Relaxed surfaces of Zr3HfN4 (R-3m)

Miller indices refer to the conventional cell with roughly a = 3.2 Å, c = 31.6 Å. A slab's termination, or an adsorbate's site, needn't be the most stable one. Unless it was free, the lattice is the bulk crystal's, which may come from another functional.

A (01-18) slab (5 Hf, 20 N and 15 Zr atoms), relaxed in r2SCAN:
40
Lattice="3.2305 0 0 0 12.9364 0 0 0 24.2062" pbc="T T F"
N 0 3.255 7.431
N 0 0.021 7.457
N 0 6.547 7.517
N 0 9.664 7.451
Zr 1.615 1.649 7.632
Zr 1.615 11.334 7.644
Zr 1.615 4.861 7.661
Hf 1.615 8.116 7.663
Zr 0 0.015 9.806
N 1.615 1.645 9.813
Zr 0 3.282 9.796
Hf 0 6.475 9.819
N 1.615 8.067 9.794
Zr 0 9.745 9.817
N 1.615 11.35 9.831
N 1.615 4.925 9.874
N 0 0.042 12.094
Zr 1.615 1.651 12.096
N 0 3.31 12.128
Hf 1.615 4.883 12.103
N 0 6.457 12.078
Zr 1.615 8.115 12.11
N 0 9.725 12.112
Zr 1.615 11.351 12.103
N 1.615 4.841 14.333
Zr 0 0.022 14.389
N 1.615 1.7 14.412
Hf 0 3.291 14.387
Zr 0 6.484 14.41
N 1.615 8.121 14.393
Zr 0 9.752 14.4
N 1.615 11.352 14.375
Hf 1.615 1.65 16.543
Zr 1.615 4.906 16.546
Zr 1.615 8.117 16.574
Zr 1.615 11.369 16.563
N 0 3.22 16.689
N 0 9.745 16.749
N 0 0.103 16.755
N 0 6.511 16.775

A (0 1 -1 11) slab (12 Hf, 48 N and 36 Zr atoms), relaxed in r2SCAN:
96
Lattice="3.2305 0 0 0 29.4565 0 0 0 27.0451" pbc="T T F"
Zr 0 0.27 7.643
N 1.615 1.767 7.678
N 0 16.67 7.925
Zr 1.615 17.933 8.093
Zr 0 3.274 8.19
N 1.615 4.924 8.311
N 0 19.641 8.278
Hf 1.615 21.147 8.627
N 0 22.676 8.639
Hf 0 6.413 8.7
N 1.615 7.964 8.739
Zr 1.615 24.266 9.071
N 0 25.855 9.144
Zr 0 9.564 9.164
N 1.615 11.149 9.209
Zr 1.615 27.401 9.405
Zr 0 12.7 9.637
N 0 29.109 9.676
N 1.615 14.3 9.767
Zr 0 15.847 9.842
Zr 1.615 1.279 10.025
N 1.615 17.576 10.234
N 0 2.926 10.347
Hf 0 19.181 10.544
Hf 1.615 4.471 10.599
N 1.615 20.728 10.708
N 0 6.023 10.784
Zr 0 22.363 10.997
Zr 1.615 7.646 11.096
N 1.615 23.976 11.232
N 0 9.238 11.321
Zr 0 25.585 11.466
Zr 1.615 10.824 11.557
N 1.615 27.177 11.69
N 0 12.431 11.787
Zr 0 28.761 11.891
Zr 1.615 14.03 12.075
N 1.615 0.934 12.332
N 0 15.655 12.265
Hf 0 2.505 12.511
Hf 1.615 17.192 12.487
N 0 18.739 12.706
N 1.615 4.038 12.828
Zr 1.615 20.404 12.996
Zr 0 5.685 13.062
N 0 22.008 13.245
N 1.615 7.273 13.344
Zr 1.615 23.613 13.471
Zr 0 8.88 13.574
N 0 25.22 13.701
N 1.615 10.485 13.8
Zr 0 12.089 14.049
Zr 1.615 26.808 13.984
N 0 28.455 14.217
N 1.615 13.754 14.339
Hf 1.615 0.531 14.534
Hf 0 15.302 14.558
N 0 2.102 14.713
N 1.615 16.838 14.78
Zr 0 18.463 14.97
Zr 1.615 3.732 15.154
N 1.615 20.062 15.258
N 0 5.316 15.355
Zr 0 21.669 15.488
Zr 1.615 6.908 15.579
N 1.615 23.255 15.724
N 0 8.517 15.813
Zr 0 24.847 15.95
Zr 1.615 10.13 16.048
N 0 11.765 16.337
N 1.615 26.47 16.262
Hf 0 28.023 16.446
Hf 1.615 13.312 16.501
N 1.615 0.11 16.698
N 0 14.917 16.811
Zr 0 1.757 17.02
Zr 1.615 16.646 17.203
N 0 18.193 17.278
N 1.615 3.384 17.369
Zr 1.615 19.793 17.408
Zr 0 5.092 17.64
N 0 21.344 17.836
N 1.615 6.638 17.901
Zr 1.615 22.929 17.881
Zr 0 8.227 17.974
N 0 24.529 18.306
Hf 1.615 26.08 18.345
N 1.615 9.817 18.406
Hf 0 11.346 18.418
N 0 27.569 18.734
N 1.615 12.852 18.767
Zr 1.615 29.219 18.855
Zr 0 14.561 18.952
N 1.615 15.823 19.121
N 0 1.27 19.367
Zr 1.615 2.766 19.402

A (01-15) slab (8 Hf, 32 N and 24 Zr atoms), relaxed in r2SCAN:
64
Lattice="3.2305 0 0 0 23.1025 0 0 0 25.2386" pbc="T T F"
Zr 0 22.882 7.677
N 1.615 21.393 7.78
N 0 9.604 7.95
Zr 1.615 8.341 8.188
Zr 0 19.909 8.335
N 0 6.635 8.421
N 1.615 18.251 8.481
Hf 1.615 5.202 8.908
Hf 0 16.808 8.927
N 0 3.669 9.122
N 1.615 15.253 9.111
Zr 1.615 2.087 9.385
Zr 0 13.667 9.528
N 1.615 12.108 9.689
N 0 0.479 9.764
Zr 0 10.524 9.813
Zr 1.615 21.977 10.092
N 1.615 8.847 10.288
N 0 20.371 10.471
Zr 0 7.209 10.706
Zr 1.615 18.805 10.821
N 1.615 5.6 10.986
N 0 17.162 10.96
Hf 0 4.074 11.375
Hf 1.615 15.67 11.434
N 1.615 2.526 11.617
N 0 14.081 11.583
Zr 0 0.904 11.987
Zr 1.615 12.452 12.008
N 0 10.854 12.135
N 1.615 22.411 12.328
Zr 1.615 9.299 12.55
Zr 0 20.837 12.688
N 0 7.725 12.911
N 1.615 19.283 13.103
Zr 0 17.684 13.231
Zr 1.615 6.129 13.252
N 0 4.508 13.621
N 1.615 16.055 13.656
Hf 0 14.467 13.805
Hf 1.615 2.96 13.864
N 0 1.434 14.253
N 1.615 12.974 14.278
Zr 0 11.331 14.418
Zr 1.615 22.928 14.533
N 1.615 9.766 14.768
N 0 21.289 14.951
Zr 0 8.159 15.147
Zr 1.615 19.612 15.425
N 1.615 6.555 15.475
N 0 18.028 15.55
Zr 1.615 16.469 15.71
Zr 0 4.947 15.853
N 1.615 3.365 16.117
N 0 14.884 16.128
Hf 0 1.832 16.331
Hf 1.615 13.328 16.312
N 1.615 0.399 16.817
N 0 11.886 16.758
Zr 1.615 10.227 16.904
Zr 0 21.795 17.05
N 1.615 20.532 17.288
N 0 8.743 17.458
Zr 1.615 7.255 17.562
